Relaxed surfaces of V4ZnSi7 (C2/c)

Miller indices refer to the conventional cell with roughly a = 9.3 Å, b = 16.0 Å, c = 4.8 Å, beta = 119.0°. A slab's termination, or an adsorbate's site, needn't be the most stable one. Unless it was free, the lattice is the bulk crystal's, which may come from another functional.

A (110) slab (28 Si, 16 V and 4 Zn atoms), relaxed in r2SCAN:
48
Lattice="4.7785 0 0 2.2342 8.9119 0 0 0 28.6417" pbc="T T F"
Si 5.384 4.064 7.493
Si 6.3 8.436 7.492
Zn 3.501 6.851 7.928
Si 2.309 2.307 8.188
V 4.675 1.801 8.534
V 5.849 6.23 8.579
V 3.461 4.43 9.338
V 2.363 0.036 9.425
Si 2.233 8.284 9.733
Si 1.079 3.861 9.798
Si 3.423 2.065 10.606
Si 4.543 6.547 10.577
Si 1.036 1.551 10.849
Si 2.185 5.992 10.873
Si 4.514 4.243 11.777
Si 5.675 8.696 11.753
V 2.124 3.556 12.064
V 3.291 8.097 12.059
V 4.522 1.833 12.917
V 5.666 6.312 12.954
Si 2.147 1.196 13.309
Zn 3.273 5.685 13.283
Si 5.665 3.938 14.164
Si 6.794 8.366 14.188
Si 3.272 3.299 14.477
Si 4.377 7.784 14.453
Si 2.012 6.041 15.333
Zn 0.885 1.553 15.359
V 3.271 0.926 15.688
V 4.415 5.405 15.725
V 2.034 3.682 16.578
V 3.102 8.053 16.583
Si 4.423 2.995 16.865
Si 5.496 7.453 16.889
Si 1.973 1.246 17.769
Si 3.122 5.686 17.793
Si 5.514 5.172 18.036
Si 4.394 0.69 18.065
Si 3.079 3.377 18.843
Si 4.16 7.866 18.909
V 6.574 7.201 19.217
V 5.476 2.808 19.304
V 3.088 1.007 20.063
V 4.262 5.437 20.107
Si 1.85 4.931 20.453
Zn 0.658 0.387 20.714
Si 3.553 3.173 21.149
Si 4.872 7.713 21.15

A (26-1) slab (70 Si, 40 V and 10 Zn atoms), relaxed in r2SCAN:
120
Lattice="9.5076 0 0 2.9186 14.4892 0 0 0 24.0542" pbc="T T F"
Zn 3.207 3.037 7.186
Si 4.314 0.7 7.296
Si 7.916 2.935 7.325
Si 10.382 7.837 7.266
Si 9.113 0.556 7.394
Si 5.636 7.764 7.419
Si 4.494 10.038 7.364
Si 9.271 10.218 7.365
V 3.494 12.482 7.506
V 8.349 12.776 7.473
V 6.707 5.337 7.576
V 1.925 5.432 7.616
Zn 6.883 10.594 7.647
Si 0.823 3.169 7.718
Si 4.307 5.628 7.675
Si 9.074 5.788 7.691
Si 2.164 10.382 7.695
Si 5.585 3.177 7.828
Si 10.679 13.041 7.771
V 1.955 0.837 7.907
V 3.191 8.032 7.918
Si 5.941 13.031 7.865
V 6.681 0.839 7.977
V 8.041 8.099 7.959
Si 7.957 4.353 9.481
V 10.462 9.186 9.499
Si 4.707 11.569 9.471
Si 9.426 11.636 9.499
V 4.308 1.962 9.589
V 9.027 2.053 9.562
Si 3.204 4.398 9.584
Si 6.8 6.835 9.625
V 5.749 9.23 9.555
Zn 3.545 14.098 9.605
Si 8.292 14.102 9.623
Si 2.054 6.839 9.683
V 10.311 4.744 9.943
V 11.832 11.954 9.942
Si 1.919 2.322 10.046
V 5.606 4.68 10.034
Zn 4.438 7.127 10.045
Si 9.177 7.127 9.999
Si 5.907 14.372 10.03
Si 10.691 14.396 10.031
Si 6.675 2.353 10.117
Si 3.354 9.551 10.076
Si 8.104 9.633 10.064
V 7.045 12.015 10.077
Si 5.398 1.017 11.749
V 7.945 5.842 11.726
Zn 10.525 10.725 11.736
Si 0.642 1.053 11.81
Si 4.272 3.461 11.793
Si 9.046 3.488 11.791
V 3.193 5.856 11.805
Si 2.099 8.299 11.781
Si 6.858 8.25 11.78
Si 5.754 10.714 11.785
V 4.673 13.068 11.8
V 9.388 13.165 11.752
V 9.233 8.633 12.25
Si 11.784 13.436 12.245
V 3.038 1.324 12.302
V 7.753 1.421 12.255
Zn 1.902 3.764 12.318
Si 6.672 3.775 12.269
Si 5.568 6.239 12.274
Si 10.327 6.19 12.273
V 4.481 8.647 12.328
Si 3.38 11.001 12.263
Si 8.154 11.028 12.262
Si 7.029 13.472 12.305
Si 5.751 12.136 13.937
Si 1.735 0.093 14.023
Si 6.519 0.117 14.025
V 5.381 2.474 13.978
Si 4.322 4.856 13.991
Si 9.072 4.939 13.978
Zn 7.988 7.362 14.009
V 6.82 9.809 14.021
Si 10.507 12.168 14.008
V 0.594 2.535 14.112
Si 3.249 7.362 14.055
V 2.115 9.745 14.112
Si 4.134 0.387 14.431
Zn 8.881 0.392 14.449
Si 5.627 7.654 14.429
Si 10.372 7.65 14.371
V 6.678 5.259 14.5
Si 9.222 10.091 14.471
V 3.399 12.436 14.492
V 8.118 12.527 14.466
Si 3.001 2.853 14.556
Si 7.719 2.92 14.583
V 1.964 5.303 14.556
Si 4.469 10.136 14.573
V 4.385 6.39 16.095
V 9.235 6.457 16.136
V 5.745 13.65 16.077
V 10.471 13.652 16.148
Si 6.485 1.458 16.189
Si 6.841 11.312 16.226
Si 1.747 1.448 16.283
Si 11.603 11.32 16.337
Zn 5.543 3.895 16.407
Si 10.262 4.108 16.359
Si 3.352 8.701 16.364
Si 8.119 8.861 16.38
V 10.501 9.057 16.438
V 8.932 2.007 16.548
V 5.72 9.152 16.478
V 4.077 1.713 16.581
Si 6.791 6.725 16.635
Si 3.155 4.271 16.689
Si 7.933 4.451 16.69
Si 4.51 11.554 16.729
Si 3.313 13.933 16.66
Si 2.044 6.652 16.788
Si 8.112 13.79 16.758
Zn 9.219 11.452 16.868

A (130) slab (42 Si, 24 V and 6 Zn atoms), relaxed in r2SCAN with the first 24 atoms held:
72
Lattice="4.7785 0 0 1.9242 14.4369 0 0 0 26.2524" pbc="T T F"
V 2.343 1.176 11.739
Si 4.53 5.972 11.706
V 5.663 8.361 11.713
Zn 3.119 13.165 11.727
Si 3.429 3.509 11.774
Si 2.016 10.759 11.756
Si 4.717 0.73 12.32
Si 1.04 3.193 12.253
V 2.125 5.525 12.287
Zn 3.274 7.974 12.299
Si 4.376 10.38 12.27
V 5.508 12.777 12.313
Si 3.429 2.098 13.909
V 4.515 4.457 13.905
Si 5.663 6.893 13.936
Si 2.017 9.306 13.908
V 3.119 11.674 13.984
Si 4.221 14.082 13.951
V 1.04 1.729 14.468
Si 2.141 4.097 14.544
Si 3.274 6.51 14.516
V 4.422 8.947 14.547
Si 5.508 11.305 14.543
Si 1.861 13.758 14.501
Zn 3.402 6.344 7.111
Si 2.212 4.094 7.336
Si 5.591 11.249 7.288
Si 2.002 13.602 7.279
V 1.155 1.685 7.486
V 4.415 8.867 7.538
Si 2.041 8.362 7.742
Si 3.217 11.019 7.707
Zn 3.558 1.238 7.796
Si 4.648 3.749 7.842
V 4.341 13.315 7.933
V 0.959 6.123 7.986
Si 1.16 0.184 9.546
Si 2.355 2.644 9.454
Si 5.684 9.849 9.457
V 1.962 12.195 9.482
V 3.425 4.988 9.576
Si 4.488 7.371 9.591
V 3.289 9.485 9.935
Si 2.126 7.083 10.019
V 4.751 2.263 10.062
Si 1.041 4.609 10.109
Si 4.37 11.831 10.076
Si 5.479 14.236 10.096
V 3.397 0.596 16.233
Si 4.596 2.988 16.224
Zn 0.888 5.43 16.163
Si 4.242 12.666 16.174
V 1.993 7.857 16.267
Si 3.148 10.172 16.252
Si 2.189 2.664 16.636
Zn 0.985 0.228 16.712
V 3.284 5.018 16.704
Si 4.359 7.422 16.742
Si 5.537 9.91 16.651
V 1.845 12.208 16.688
V 0.952 3.878 18.334
V 4.273 11.147 18.292
Si 2.042 6.219 18.431
Si 5.414 13.493 18.441
Si 4.659 1.603 18.546
Si 3.238 8.825 18.554
V 2.302 1.19 18.704
V 5.636 8.357 18.668
Si 4.47 5.954 18.845
Si 3.042 13.218 18.843
Si 3.321 3.614 18.934
Si 1.864 10.826 18.941

A (001) slab (42 Si, 24 V and 6 Zn atoms), relaxed in r2SCAN:
72
Lattice="9.1877 0 0 -4.5908 7.9585 0 0 0 25.0361" pbc="T T F"
Si 7.435 0.797 7.003
Zn 2.826 0.323 7.065
Si 0.521 1.714 7.23
Si 5.213 1.767 7.219
V -1.713 3.225 7.242
Si 0.658 4.214 7.18
Si 5.102 4.28 7.227
Si 2.871 5.321 7.167
Si -1.327 5.724 7.278
V 2.857 2.914 7.442
V 1.076 6.992 7.456
V 4.574 7.04 7.466
Zn 7.463 1.734 9.314
Si 5.192 5.62 9.349
V 2.857 6.904 9.269
V -1.661 6.986 9.346
Si 0.613 0.395 9.393
Si 5.193 0.439 9.371
Si 2.929 1.566 9.4
V 0.646 3.017 9.4
V 5.099 3.031 9.428
Si 2.849 4.294 9.404
Si -1.781 4.391 9.362
Si 0.58 5.568 9.356
Si -0.612 2.318 11.443
Zn -2.888 6.314 11.445
V 1.716 1.03 11.501
V 6.312 1.013 11.483
Si 3.983 2.327 11.505
Si 1.748 3.617 11.48
Si 6.347 3.658 11.469
V 3.99 4.925 11.486
V -0.53 4.964 11.467
Si 1.71 6.336 11.468
Si -0.541 7.589 11.468
Si 4.01 7.608 11.464
Si -0.548 3.619 13.531
V 1.719 4.917 13.535
V -0.555 1.022 13.55
V 3.965 0.983 13.569
Si 1.687 2.33 13.556
Si 6.276 2.289 13.567
Si 4.047 3.629 13.593
V 6.311 4.934 13.553
Si -0.615 6.316 13.568
Si 4.022 6.297 13.572
Si -2.866 7.569 13.568
Zn 1.732 7.591 13.591
Si 0.586 1.653 15.632
V -1.664 2.916 15.608
V 2.789 2.93 15.636
Si 0.505 4.381 15.637
Si 2.822 5.552 15.643
Si 7.431 0.327 15.687
Si 2.855 0.379 15.68
Si 5.216 1.556 15.674
Zn 5.16 4.213 15.722
Si -1.758 5.507 15.665
V 0.505 6.919 15.69
V -4.013 7.001 15.767
V 0.578 3.033 17.594
V -2.232 6.914 17.58
V 3.458 6.865 17.57
Si 4.762 0.223 17.758
Si 7.521 1.666 17.809
V 5.147 2.722 17.794
Si -1.778 4.18 17.817
Si 2.913 4.233 17.806
Si 0.563 0.626 17.869
Si 2.776 1.733 17.856
Si 5.188 5.15 18.033
Zn 0.609 5.624 17.971

A (22-1) slab (42 Si, 24 V and 6 Zn atoms), relaxed in r2SCAN:
72
Lattice="9.1877 0 0 2.2728 9.2319 0 0 0 25.1123" pbc="T T F"
Zn 6.279 2.907 7.303
Si 1.65 2.943 7.51
Si 2.775 7.534 7.503
Si 7.371 7.516 7.482
Si 7.527 0.823 8.188
Si 2.965 0.911 8.153
Si 8.643 5.428 8.152
Si 4.069 5.514 8.273
V 9.711 7.604 8.501
V 5.109 7.77 8.477
V 3.931 3.111 8.622
V 8.62 3.056 8.576
V 0.668 0.29 9.302
V 5.133 0.284 9.333
V 6.32 4.83 9.271
V 1.712 4.907 9.383
Si 6.314 2.405 9.728
Si 1.741 2.446 9.817
Si 7.418 7.029 9.805
Si 2.798 7.102 9.844
Si 8.623 4.362 10.631
Si 5.174 8.968 10.618
Zn 9.744 8.99 10.578
Si 4.008 4.385 10.664
Si 8.569 1.904 10.841
Si 3.984 1.927 10.865
Zn 5.151 6.513 10.856
Si 9.684 6.554 10.869
Si 1.672 3.844 11.783
Si 6.279 3.809 11.798
Si 2.877 8.45 11.836
Si 7.436 8.448 11.771
V 1.74 1.395 12.08
V 6.299 1.371 12.111
V 7.488 5.979 12.144
V 2.813 5.995 12.161
V 8.647 3.237 12.951
V 3.972 3.253 12.968
V 9.72 7.837 13.033
V 5.161 7.861 13.001
Si 4.024 0.784 13.342
Si 8.583 0.782 13.276
Si 5.181 5.423 13.315
Si 9.789 5.387 13.329
Si 1.777 2.678 14.243
Si 7.477 7.305 14.248
Zn 6.31 2.719 14.256
Si 2.891 7.328 14.271
Si 7.453 4.847 14.449
Zn 1.716 0.242 14.535
Si 6.286 0.264 14.494
Si 2.837 4.87 14.481
Si 8.663 2.13 15.268
Si 4.042 2.203 15.307
Si 9.719 6.786 15.295
Si 5.146 6.827 15.384
V 9.748 4.325 15.729
V 5.14 4.402 15.842
V 6.328 8.948 15.78
V 10.793 8.942 15.81
V 7.529 6.121 16.49
V 2.84 6.176 16.537
V 6.352 1.462 16.635
V 1.75 1.628 16.612
Si 7.392 3.718 16.839
Si 3.933 8.408 16.925
Si 2.818 3.804 16.96
Si 8.495 8.321 16.959
Si 4.09 1.716 17.63
Si 8.686 1.698 17.609
Si 9.811 6.289 17.603
Zn 5.182 6.325 17.81

A (20-1) slab (42 Si, 24 V and 6 Zn atoms), relaxed in r2SCAN:
72
Lattice="9.2679 0 0 -4.3912 8.1616 0 0 0 24.7493" pbc="T T F"
Zn 3.558 1.063 7.098
Si 6.176 5.408 7.231
Si -2.894 7.826 7.241
Si 6.621 2.496 7.306
Si 4.076 4.008 7.265
Si -0.235 6.582 7.263
Si 3.76 7.072 7.282
Si 1.254 3.076 7.429
V -0.922 4.213 7.386
V 2.03 5.406 7.406
V 5.99 0.152 7.507
V -0.459 1.269 7.52
V 4.814 2.241 9.135
V 1.888 1.281 9.288
Si 6.632 3.971 9.34
V 4.396 5.427 9.261
V -2.047 6.419 9.31
Si -0.173 8.016 9.324
Si 7.189 0.968 9.422
Si -0.388 2.734 9.427
Si 2.615 3.684 9.355
Zn 0.32 5.072 9.377
Si 2.083 6.783 9.408
Si 4.945 7.792 9.365
Si 3.157 2.002 11.312
Zn 4.923 3.683 11.274
Si -1.419 4.796 11.333
Si 5.597 6.053 11.342
Si -1.947 7.812 11.336
Si 5.412 0.699 11.385
Si 0.269 1.02 11.37
V 7.271 2.377 11.432
Si 2.675 5.124 11.366
V 0.379 6.5 11.42
V 3.347 7.516 11.386
V 0.893 3.403 11.45
V 3.679 0.438 13.317
V 6.18 4.477 13.329
V -3.602 7.574 13.299
Si 7.793 0.813 13.438
Si 1.413 1.795 13.38
Si 5.538 2.116 13.364
Si -0.762 3.165 13.413
V 3.212 3.461 13.364
Si 0.962 4.924 13.407
Si 3.884 5.853 13.383
Si -1.29 6.181 13.416
Zn 1.636 7.294 13.475
Si 2.07 0.081 15.323
Si 3.761 1.847 15.327
Si 4.476 4.194 15.341
Si 6.732 2.961 15.425
Si 1.614 3.185 15.384
V -0.662 4.558 15.44
Zn -3.029 5.905 15.373
Si -0.073 7.006 15.409
Si 3.944 7.293 15.394
V -0.206 1.534 15.461
V 2.163 5.55 15.488
V 6.136 0.574 15.615
V 2.141 1.546 17.229
V 4.96 2.664 17.242
V 4.529 5.571 17.343
Si -3.963 7.901 17.32
Si 4.329 0.32 17.443
V -1.787 6.764 17.363
Si 0.185 3.151 17.508
Si 2.799 3.905 17.467
Si 6.793 4.395 17.487
Si 0.383 5.569 17.518
Si 2.483 6.969 17.484
Zn 7.392 1.753 17.651

A (100) slab (42 Si, 24 V and 6 Zn atoms), relaxed in r2SCAN with the first 24 atoms held:
72
Lattice="4.7785 0 0 0 15.9118 0 0 0 24.6414" pbc="T T F"
Si 3.429 0.287 11.296
Si 1.04 2.273 11.296
V 3.429 2.942 11.296
V 1.04 4.944 11.296
Zn 3.429 5.647 11.296
Si 1.04 7.608 11.296
Si 3.429 8.304 11.296
Zn 1.04 10.265 11.296
V 3.429 10.968 11.296
V 1.04 12.969 11.296
Si 3.429 13.639 11.296
Si 1.04 15.625 11.296
V 2.125 0.97 13.261
Si 4.53 1.701 13.313
Si 2.171 3.659 13.32
Si 4.531 4.297 13.287
Si 2.172 6.255 13.294
V 4.577 6.986 13.346
V 2.188 8.926 13.346
Si 4.562 9.657 13.294
Si 2.142 11.615 13.287
Si 4.561 12.253 13.32
Si 2.141 14.211 13.313
V 4.515 14.942 13.261
Zn 3.659 2.224 7.048
Zn 1.27 13.688 7.048
Si 3.754 7.403 7.189
Si 1.365 8.509 7.189
Si 1.373 0.675 7.254
Si 1.254 5.591 7.259
Si 3.644 10.321 7.259
Si 3.762 15.236 7.254
V 1.248 3.129 7.365
V 3.624 4.895 7.38
V 1.234 11.017 7.38
V 3.637 12.782 7.365
V 2.277 7.034 9.193
V 4.666 8.878 9.193
V 4.712 0.926 9.304
Si 2.34 1.752 9.257
Si 4.693 3.654 9.3
Si 2.319 4.309 9.333
Si 4.702 6.236 9.278
Si 2.313 9.676 9.278
Si 4.708 11.602 9.333
Si 2.303 12.258 9.3
Si 4.73 14.16 9.257
V 2.323 14.985 9.304
Si 0.911 0.369 15.287
Zn 3.218 2.255 15.262
Si 0.871 5.698 15.321
Si 3.28 7.671 15.306
Si 0.891 8.241 15.306
Si 3.261 10.213 15.321
Zn 0.829 13.657 15.262
Si 3.301 15.542 15.287
V 0.86 3.058 15.394
V 3.284 4.988 15.353
V 0.895 10.924 15.353
V 3.249 12.854 15.394
V 1.964 6.974 17.215
V 4.354 8.938 17.215
V 4.412 0.86 17.277
Si 4.023 3.334 17.276
Si 1.813 4.491 17.35
Si 4.202 11.42 17.35
Si 1.634 12.578 17.276
V 2.022 15.052 17.277
Si 1.975 1.599 17.391
Si 4.343 6.451 17.361
Si 1.954 9.461 17.361
Si 4.364 14.313 17.391
